Relaxed point defects in Hf3SnO7 (P21/c)

Each is one defect in a periodic cell, named by the atoms that it adds and removes. Nearby atoms may have rearranged, and its site needn't be the most stable one. Unless it was free, the lattice is the bulk crystal's, which may come from another functional.

Sc in place of one Hf atom (Hf47O112ScSn16, charge +1), relaxed in r2SCAN+rVV10:
176
Lattice="-1.2594 0 10.4897 -0.6297 -10.3765 5.2448 20.1855 0 -0.0547" pbc="T T T"
O 4.621 -0.903 0.579
O 19.724 -0.853 0.785
O 14.654 -0.864 0.999
Hf 3.499 -2.375 1.357
Hf 18.608 -2.377 1.538
O 0.145 -3.451 1.785
Hf 13.545 -2.403 1.778
O 15.24 -3.48 1.97
O 7.202 -1.343 2.222
O 7.544 -3.944 2.339
O 1.979 -1.257 2.411
O 2.478 -3.933 2.613
O 17.078 -1.262 2.579
O 17.583 -3.937 2.781
O 12.034 -1.27 2.835
O 12.447 -3.899 3.005
O 4.33 -1.718 3.222
Hf 6.042 -2.788 3.408
O 19.413 -1.74 3.406
O 14.35 -6.906 3.621
O 14.344 -1.731 3.624
Sn 8.323 -5.336 3.717
Hf 0.965 -2.811 3.653
Sn 8.325 -0.153 3.714
Hf 16.082 -2.806 3.83
Hf 3.181 -5.398 3.988
Hf 3.178 -0.215 3.983
Sn 10.908 -7.901 4.071
Sn 10.917 -2.735 4.069
Hf 18.298 -5.406 4.161
O 4.918 -4.328 4.185
Hf 18.297 -0.216 4.162
Hf 13.224 -5.387 4.402
O -0.166 -4.332 4.408
Hf 13.223 -0.2 4.403
O 14.922 -4.302 4.599
O 6.846 -6.497 4.824
O 6.792 -1.306 4.821
O 7.248 -9.039 4.935
O 1.669 -6.526 5.03
O 7.244 -3.867 4.961
O 1.662 -1.34 5.032
O 2.162 -9.042 5.231
O 16.766 -6.519 5.202
O 2.17 -3.851 5.234
O 16.768 -1.334 5.202
O 17.261 -9.035 5.402
O 17.269 -3.847 5.404
O 11.719 -6.53 5.456
O 11.709 -1.335 5.451
O 12.051 -9.085 5.629
O 12.11 -3.887 5.628
O 4.015 -6.054 5.847
O 4.003 -0.873 5.847
Sc 5.689 -10.183 6.023
O 19.102 -6.044 6.029
Hf 5.726 -4.985 6.031
O 19.101 -0.855 6.03
O 14.031 -0.873 6.246
Hf 0.651 -10.162 6.273
O 14.027 -6.058 6.251
Hf 0.654 -4.975 6.276
Sn 8.013 -2.442 6.349
Sn 7.978 -7.705 6.359
Hf 15.762 -10.164 6.451
Hf 15.761 -4.976 6.452
Hf 2.884 -7.578 6.612
Hf 2.867 -2.383 6.61
Sn 10.606 -10.274 6.713
Sn 10.596 -5.061 6.703
O 4.592 -8.624 6.817
Hf 17.98 -7.566 6.782
O 4.606 -3.451 6.804
Hf 17.982 -2.378 6.784
O -0.487 -8.643 7.03
Hf 12.899 -7.584 7.028
O -0.482 -3.454 7.029
Hf 12.898 -2.395 7.019
O 14.596 -8.669 7.217
O 14.599 -3.479 7.22
O 6.523 -6.483 7.419
O 6.503 -1.27 7.45
O 6.942 -9.09 7.623
O 6.911 -3.921 7.598
O 1.347 -6.443 7.657
O 1.355 -1.257 7.656
O 16.447 -6.451 7.824
O 16.449 -1.263 7.824
O 1.848 -9.119 7.855
O 1.856 -3.929 7.854
O 16.949 -9.124 8.024
O 16.95 -3.936 8.025
O 11.404 -6.452 8.087
O 11.399 -1.258 8.082
O 11.79 -9.111 8.229
O 11.784 -3.887 8.253
O 3.694 -6.898 8.473
O 3.708 -1.723 8.463
Hf 5.395 -8.003 8.641
O 18.783 -6.928 8.65
Hf 5.412 -2.796 8.662
O 18.783 -1.74 8.65
Hf 0.335 -7.999 8.895
O 13.708 -6.922 8.872
Hf 0.335 -2.808 8.899
O 13.712 -1.721 8.869
Sn 7.69 -5.34 8.978
Sn 7.674 -0.104 8.992
Hf 15.447 -7.994 9.072
Hf 15.444 -2.805 9.072
Hf 2.546 -5.402 9.229
Hf 2.568 -0.215 9.246
Sn 10.277 -7.928 9.336
Sn 10.289 -2.709 9.327
O 4.271 -9.515 9.434
Hf 17.667 -5.405 9.406
O 4.279 -4.323 9.43
Hf 17.665 -0.218 9.406
Hf 12.58 -5.387 9.648
Hf 12.591 -0.196 9.642
O -0.798 -9.518 9.654
O -0.798 -4.33 9.652
O 14.296 -9.499 9.837
O 14.284 -4.305 9.838
O 6.172 -6.505 10.048
O 6.293 -1.344 10.05
O 6.597 -9.065 10.221
O 6.594 -3.878 10.233
O 1.029 -6.529 10.277
O 1.01 -1.342 10.277
O 16.135 -6.521 10.445
O 16.129 -1.331 10.446
O 1.537 -9.042 10.475
O 1.538 -3.853 10.476
O 16.638 -9.034 10.648
O 16.635 -3.846 10.646
O 11.071 -6.507 10.716
O 11.083 -1.324 10.713
O 11.521 -9.071 10.874
O 11.473 -3.876 10.861
O 3.366 -6.062 11.091
Hf 5.085 -10.178 11.279
O 18.469 -6.042 11.274
Hf 5.078 -5.002 11.281
Hf 0.023 -10.161 11.523
O 13.4 -6.056 11.488
Hf 0.02 -4.97 11.521
Sn 7.367 -7.643 11.59
Sn 7.373 -2.473 11.604
Hf 15.133 -10.166 11.695
Hf 15.134 -4.981 11.691
Sn 9.968 -10.23 11.936
Hf 2.228 -7.573 11.854
O 3.969 -8.634 12.043
Hf 17.354 -7.567 12.029
Sn 9.964 -5.051 11.956
O 3.97 -3.463 12.055
O -1.113 -8.642 12.276
Hf 12.275 -7.584 12.267
O 13.976 -8.668 12.465
O 5.858 -6.48 12.681
O 6.275 -9.117 12.831
O 0.717 -6.444 12.898
O 1.221 -9.115 13.097
O 15.822 -6.451 13.068
O 16.322 -9.124 13.271
O 10.766 -6.453 13.335
O 11.168 -9.064 13.51
O 3.064 -6.899 13.713
Hf 4.758 -7.996 13.91
O 18.157 -6.928 13.896
Hf -0.291 -8 14.145
Hf 14.819 -7.989 14.316
O 3.64 -9.508 14.643
O -1.433 -9.516 14.898
O 13.646 -9.478 15.092

Sc in place of one Hf atom (Hf95O224ScSn32, charge -1), relaxed in r2SCAN+rVV10:
352
Lattice="1.2594 10.3765 -10.4897 1.2594 -10.3765 -10.4897 -20.1855 0 0.0547" pbc="T T T"
Hf -11.337 0.2 -20.13
O -2.997 -0.863 -19.923
Sc -16.411 0.208 -19.899
Hf -1.268 0.211 -19.728
Sn -6.41 0.149 -19.47
O -17.521 1.772 -19.131
O -2.41 1.721 -18.963
O -10.584 -1.285 -18.733
O -10.143 1.271 -18.57
O -15.681 -1.28 -18.482
O -0.584 -1.258 -18.344
O -15.161 1.285 -18.285
O -5.628 -1.27 -18.088
O -0.076 1.252 -18.143
O -5.18 1.285 -17.928
O -13.347 -1.712 -17.696
Hf -11.654 -2.792 -17.511
O 1.741 -1.747 -17.511
Hf -11.658 2.394 -17.509
Hf -16.702 -2.797 -17.279
O -3.306 -1.726 -17.301
Hf -16.712 2.363 -17.291
O -3.306 3.462 -17.301
Sn -9.369 -0.154 -17.19
Hf -1.584 -2.805 -17.103
Hf -1.584 2.384 -17.105
Hf -14.515 -0.21 -16.952
Sn -6.722 2.444 -16.85
Sn -6.723 -2.746 -16.844
Hf 0.625 -0.218 -16.769
O -12.78 0.863 -16.737
O -17.831 -4.336 -16.521
Hf -4.438 -0.198 -16.531
O -17.841 0.852 -16.514
O -2.722 -4.316 -16.341
O -2.722 0.873 -16.341
O -10.904 -1.312 -16.107
O -10.909 3.88 -16.109
O -10.462 -3.867 -15.946
O -16.025 -1.339 -15.879
O -10.461 1.324 -15.948
O -16.016 3.847 -15.893
O -15.507 -3.849 -15.692
O -0.897 -1.336 -15.722
O -15.515 1.332 -15.681
O -0.897 3.852 -15.721
O -0.387 -3.846 -15.522
O -5.942 -1.322 -15.466
O -0.389 1.342 -15.522
O -5.942 3.865 -15.467
O -5.493 -3.877 -15.305
O -5.494 1.312 -15.305
O -13.685 -0.873 -15.074
O -13.684 4.317 -15.071
Hf -11.97 -4.989 -14.884
O 1.427 -0.852 -14.89
Hf -11.973 0.198 -14.89
O 1.429 4.339 -14.889
Hf -11.97 5.388 -14.885
O -3.62 -6.054 -14.679
O -3.62 -0.866 -14.678
O -3.62 4.322 -14.678
Hf -17.025 5.404 -14.651
Hf -17.027 -4.97 -14.649
Sn -9.689 -2.442 -14.564
Hf -17.027 0.217 -14.648
Sn -9.688 2.748 -14.57
Hf -1.899 -4.976 -14.479
Hf -1.901 0.214 -14.48
Hf -1.9 5.403 -14.478
Hf -14.821 -2.378 -14.314
Hf -14.823 2.805 -14.318
Sn -7.037 -5.038 -14.226
Sn -7.037 0.156 -14.224
Sn -7.038 5.339 -14.225
O -13.103 -3.462 -14.112
Hf 0.308 -2.377 -14.143
O -13.103 1.727 -14.115
Hf 0.309 2.813 -14.144
O -18.152 -3.446 -13.898
Hf -4.752 -2.395 -13.908
O -18.154 1.74 -13.894
Hf -4.753 2.794 -13.908
O -18.147 6.928 -13.904
O -3.036 -3.465 -13.718
O -3.037 1.724 -13.719
O -3.038 6.912 -13.721
O -11.226 -6.474 -13.488
O -11.23 -1.286 -13.486
O -11.231 3.904 -13.487
O -16.329 -6.438 -13.271
O -10.782 -3.921 -13.324
O -16.335 -1.252 -13.263
O -10.782 1.27 -13.326
O -16.337 3.933 -13.268
O -10.781 6.459 -13.325
O -1.212 -6.442 -13.103
O -15.827 -3.93 -13.067
O -1.21 -1.256 -13.101
O -15.828 1.258 -13.064
O -1.21 3.931 -13.1
O -15.823 6.444 -13.068
O -0.702 -3.932 -12.9
O -0.702 1.254 -12.9
O -0.702 6.44 -12.902
O -6.258 -6.457 -12.844
O -6.255 -1.268 -12.845
O -6.256 3.918 -12.844
O -5.807 -3.903 -12.683
O -5.807 1.285 -12.682
O -5.809 6.473 -12.684
O -13.997 -6.913 -12.452
O -14.002 3.463 -12.451
O -14 -1.724 -12.449
Hf -12.285 -7.987 -12.261
O 1.119 -6.922 -12.273
Hf -12.286 -2.797 -12.261
O 1.115 -1.738 -12.27
Hf -12.286 2.395 -12.264
O 1.114 3.447 -12.27
Hf -12.289 7.589 -12.261
O -3.934 -6.914 -12.058
O -3.934 -1.725 -12.056
O -3.934 3.463 -12.056
O -3.94 8.649 -12.058
Hf -17.34 -8.017 -12.012
Hf -17.341 -2.812 -12.026
Hf -17.344 2.378 -12.025
Hf -17.334 7.567 -12.019
Hf -2.211 -7.996 -11.855
Sn -10.005 -5.346 -11.945
Hf -2.216 -2.806 -11.855
Sn -10.005 -0.153 -11.948
Hf -2.216 2.384 -11.856
Sn -10.004 5.032 -11.946
Hf -2.214 7.577 -11.856
Hf -15.139 -5.409 -11.688
Hf -15.135 -0.213 -11.69
Hf -15.136 4.976 -11.688
Sn -7.354 -7.933 -11.6
Sn -7.35 -2.746 -11.605
Sn -7.352 2.442 -11.599
Sn -7.353 7.631 -11.607
Hf -0.004 -5.407 -11.521
O -13.42 -4.324 -11.491
Hf -0.008 -0.216 -11.521
O -13.417 0.866 -11.491
Hf -0.006 4.975 -11.519
O -13.416 6.053 -11.492
Hf -5.066 -5.388 -11.286
O -18.468 -4.327 -11.274
Hf -5.067 -0.198 -11.286
O -18.467 0.853 -11.274
Hf -5.066 4.992 -11.285
O -18.465 6.039 -11.275
O -3.36 -9.5 -11.097
O -3.352 -4.316 -11.097
O -3.351 0.873 -11.096
O -3.351 6.061 -11.096
O -11.544 -6.502 -10.865
O -11.545 -1.313 -10.864
O -11.543 3.875 -10.864
O -11.531 9.066 -10.866
O -11.084 -9.053 -10.704
O -11.099 -3.869 -10.703
O -11.095 1.322 -10.702
O -11.096 6.51 -10.704
O -16.613 9 -10.659
O -16.662 -6.52 -10.645
O -16.651 -1.34 -10.644
O -16.649 3.84 -10.645
O -16.105 -9.021 -10.479
O -1.525 -6.52 -10.483
O -1.524 -1.334 -10.479
O -1.525 3.852 -10.479
O -1.554 9.037 -10.481
O -16.14 -3.848 -10.447
O -16.142 1.334 -10.445
O -16.138 6.506 -10.44
O -1.026 -9.032 -10.279
O -1.019 -3.842 -10.278
O -1.016 1.341 -10.278
O -1.015 6.529 -10.279
O -6.572 -6.51 -10.221
O -6.569 -1.324 -10.223
O -6.57 3.866 -10.221
O -6.576 9.053 -10.223
O -6.129 -9.065 -10.06
O -6.122 -3.876 -10.061
O -6.121 1.311 -10.06
O -6.125 6.5 -10.061
O -14.32 -6.067 -9.83
O -14.315 -0.872 -9.828
O -14.312 4.311 -9.829
O -14.3 9.504 -9.824
O 0.767 9.515 -9.659
O 0.793 -6.023 -9.645
Hf -12.609 -4.999 -9.639
O 0.8 -0.852 -9.649
Hf -12.598 0.198 -9.64
O 0.802 4.331 -9.65
Hf -12.602 5.392 -9.637
O -4.249 -6.055 -9.434
Hf -17.655 -4.974 -9.403
O -4.248 -0.867 -9.434
Hf -17.657 0.216 -9.403
O -4.248 4.322 -9.433
Hf -17.655 5.407 -9.4
Sn -10.314 -7.631 -9.319
Sn -10.318 -2.445 -9.326
Sn -10.318 2.748 -9.322
Sn -10.313 7.933 -9.327
Hf -2.526 -4.981 -9.234
Hf -2.53 0.213 -9.234
Hf -2.528 5.404 -9.233
Hf -15.469 -7.598 -9.071
Hf -15.45 -2.384 -9.068
Hf -15.449 2.805 -9.068
Hf -15.461 8.01 -9.067
Sn -7.666 -5.032 -8.979
Sn -7.664 0.15 -8.98
Sn -7.666 5.344 -8.979
O -13.721 -8.645 -8.871
Hf -0.3 -7.575 -8.894
O -13.732 -3.462 -8.869
Hf -0.32 -2.379 -8.898
O -13.731 1.724 -8.868
Hf -0.322 2.812 -8.898
O -13.731 6.913 -8.867
Hf -0.316 8.012 -8.906
Hf -5.382 -7.584 -8.664
O -18.779 -3.443 -8.652
Hf -5.38 -2.397 -8.663
O -18.781 1.739 -8.653
Hf -5.381 2.794 -8.663
O -18.782 6.923 -8.651
Hf -5.383 7.984 -8.664
O -3.664 -3.466 -8.475
O -3.665 1.723 -8.474
O -3.67 6.912 -8.475
O -11.852 -6.472 -8.241
O -11.858 -1.285 -8.243
O -11.858 3.904 -8.241
O -11.412 -3.918 -8.081
O -11.409 1.268 -8.081
O -11.403 6.456 -8.082
O -16.962 -6.431 -8.022
O -16.964 -1.253 -8.024
O -16.964 3.928 -8.024
O -1.843 -6.444 -7.853
O -1.838 -1.256 -7.857
O -1.838 3.928 -7.858
O -16.454 -3.925 -7.822
O -16.455 1.255 -7.826
O -16.452 6.434 -7.824
O -1.329 -3.933 -7.656
O -1.33 1.253 -7.656
O -1.34 6.436 -7.653
O -6.886 -6.456 -7.6
O -6.883 -1.27 -7.599
O -6.883 3.92 -7.6
O -6.435 -3.903 -7.437
O -6.435 1.285 -7.438
O -6.439 6.474 -7.437
O -14.619 -6.903 -7.206
O -14.628 -1.722 -7.207
O -14.628 3.464 -7.206
O 0.482 -6.924 -7.015
Hf -12.913 -2.795 -7.016
O 0.487 -1.739 -7.026
Hf -12.912 2.395 -7.017
O 0.487 3.446 -7.026
Hf -17.971 -2.812 -6.779
O -4.562 -1.726 -6.812
Hf -17.971 2.378 -6.781
O -4.562 3.462 -6.811
Sn -10.632 -5.339 -6.701
Sn -10.629 -0.157 -6.703
Sn -10.629 5.037 -6.699
Hf -2.844 -2.806 -6.611
Hf -2.842 2.383 -6.61
Hf -15.764 -5.407 -6.449
Sn -7.98 -2.747 -6.356
Hf -15.763 -0.212 -6.446
Sn -7.979 2.443 -6.361
Hf -15.763 4.977 -6.447
Hf -0.638 -5.407 -6.276
Hf -0.636 -0.216 -6.274
Hf -0.631 4.976 -6.276
O -14.047 -4.318 -6.244
O -14.044 0.867 -6.248
O -14.043 6.053 -6.245
Hf -5.697 -5.387 -6.041
O -19.097 -4.333 -6.032
Hf -5.694 -0.198 -6.039
O -19.094 0.852 -6.035
Hf -5.696 4.991 -6.041
O -3.981 -4.316 -5.852
O -3.978 0.872 -5.851
O -12.171 -1.311 -5.621
O -12.172 3.876 -5.62
O -11.723 -3.863 -5.457
O -11.722 1.322 -5.46
O -17.277 -1.339 -5.404
O -17.278 3.848 -5.402
O -16.77 -3.848 -5.2
O -2.153 -1.335 -5.236
O -16.768 1.338 -5.208
O -2.152 3.853 -5.234
O -1.648 -3.846 -5.033
O -7.2 -1.322 -4.978
O -1.644 1.342 -5.034
O -7.201 3.866 -4.978
O -6.754 -3.878 -4.816
O -6.753 1.312 -4.817
O -14.942 -0.871 -4.587
O -14.944 4.316 -4.583
O 0.172 -0.851 -4.404
Hf -13.227 0.199 -4.394
O 0.17 4.34 -4.403
O -4.877 -0.865 -4.188
Hf -18.285 0.22 -4.158
Sn -10.945 -2.443 -4.074
Sn -10.944 2.748 -4.081
Hf -3.155 0.213 -3.983
Hf -16.079 -2.377 -3.819
Hf -16.082 2.805 -3.821
Hf -0.947 -2.377 -3.651
Sn -8.296 0.157 -3.736
O -14.36 -3.46 -3.624
O -14.358 1.728 -3.628
Hf -0.947 2.811 -3.648
Hf -6.012 -2.393 -3.419
O -19.404 1.751 -3.422
Hf -6.012 2.794 -3.417
O -4.3 1.722 -3.23
O -12.486 -1.284 -2.999
O -17.596 -1.254 -2.783
O -12.036 1.271 -2.839
O -2.466 -1.259 -2.613
O -17.083 1.253 -2.593
O -7.52 -1.268 -2.357
O -1.966 1.258 -2.413
O -7.072 1.286 -2.194
O -15.258 -1.719 -1.963
O -0.141 -1.752 -1.785
Sn -11.257 -0.149 -1.456
Hf -16.41 -0.205 -1.183
Hf -1.241 -0.216 -1.013
O -14.663 0.859 -1.005
Hf -6.328 -0.198 -0.796
O -19.734 0.861 -0.823
